Relaxed surfaces of Ir3Sc2Li3 (P4/mmm)

Miller indices refer to the conventional cell with roughly a = 3.1 Å, c = 13.2 Å. A slab's termination, or an adsorbate's site, needn't be the most stable one. Unless it was free, the lattice is the bulk crystal's, which may come from another functional.

A (001) slab (3 Ir, 3 Li and 2 Sc atoms), relaxed in r2SCAN with the first 4 atoms held:
8
Lattice="3.1646 0 0 0 3.1646 0 0 0 25.4754" pbc="T T F"
Ir 0 0 10.326
Sc 1.582 1.582 11.895
Ir 0 0 13.555
Sc 1.582 1.582 15.215
Li 0 0 7.512
Li 1.582 1.582 9.102
Ir 0 0 16.729
Li 1.582 1.582 18.159

A (205) slab (30 Ir, 30 Li and 20 Sc atoms), relaxed in r2SCAN with the first 30 atoms held:
80
Lattice="3.1646 0 0 0 30.9327 0 0 0 27.3911" pbc="T T F"
Li 1.582 2.558 11.443
Li 1.582 18.024 11.443
Ir 0 0.607 11.93
Ir 0 16.073 11.93
Sc 1.582 13.863 12.216
Sc 1.582 29.329 12.216
Ir 0 11.581 12.446
Ir 0 27.048 12.446
Sc 1.582 9.3 12.677
Sc 1.582 24.766 12.677
Ir 0 7.09 12.963
Ir 0 22.556 12.963
Li 1.582 5.138 13.45
Li 1.582 20.605 13.45
Li 0 2.877 13.696
Li 0 18.343 13.696
Li 1.582 0.615 13.941
Li 1.582 16.082 13.941
Ir 0 14.13 14.428
Ir 0 29.597 14.428
Sc 1.582 11.92 14.714
Sc 1.582 27.387 14.714
Ir 0 9.639 14.945
Ir 0 25.105 14.945
Sc 1.582 7.357 15.175
Sc 1.582 22.824 15.175
Ir 0 5.147 15.461
Ir 0 20.614 15.461
Li 1.582 3.196 15.948
Li 1.582 18.662 15.948
Li 1.582 2.15 7.445
Sc 1.582 28.731 7.647
Ir 0 30.824 7.647
Sc 1.582 12.993 7.755
Ir 0 11.017 8.115
Li 1.582 19.198 8.117
Ir 0 26.649 8.112
Li 1.582 24.599 8.242
Li 0 4.822 8.365
Li 1.582 8.803 8.38
Li 0 22.237 8.735
Ir 0 2.584 9.494
Ir 0 17.952 9.634
Sc 1.582 0.394 9.719
Sc 1.582 15.863 9.664
Ir 0 13.565 9.857
Ir 0 28.993 9.969
Sc 1.582 11.227 10.246
Sc 1.582 26.712 10.211
Ir 0 24.442 10.407
Ir 0 9.041 10.505
Li 1.582 7.051 10.808
Li 0 20.191 10.77
Li 1.582 22.516 10.969
Li 0 4.752 11.064
Li 0 1.002 16.327
Li 1.582 14.17 16.423
Li 0 16.495 16.621
Li 1.582 29.635 16.583
Ir 0 27.645 16.886
Ir 0 12.245 16.984
Sc 1.582 25.459 17.145
Sc 1.582 9.975 17.18
Ir 0 7.694 17.422
Ir 0 23.122 17.534
Sc 1.582 5.359 17.672
Sc 1.582 20.823 17.727
Ir 0 18.735 17.757
Ir 0 3.169 17.897
Li 0 14.45 18.656
Li 0 0.932 19.026
Li 1.582 27.883 19.012
Li 1.582 12.087 19.149
Ir 0 10.038 19.279
Li 1.582 17.488 19.275
Ir 0 25.67 19.276
Sc 1.582 23.694 19.636
Ir 0 5.863 19.744
Sc 1.582 7.956 19.744
Li 1.582 3.604 19.947
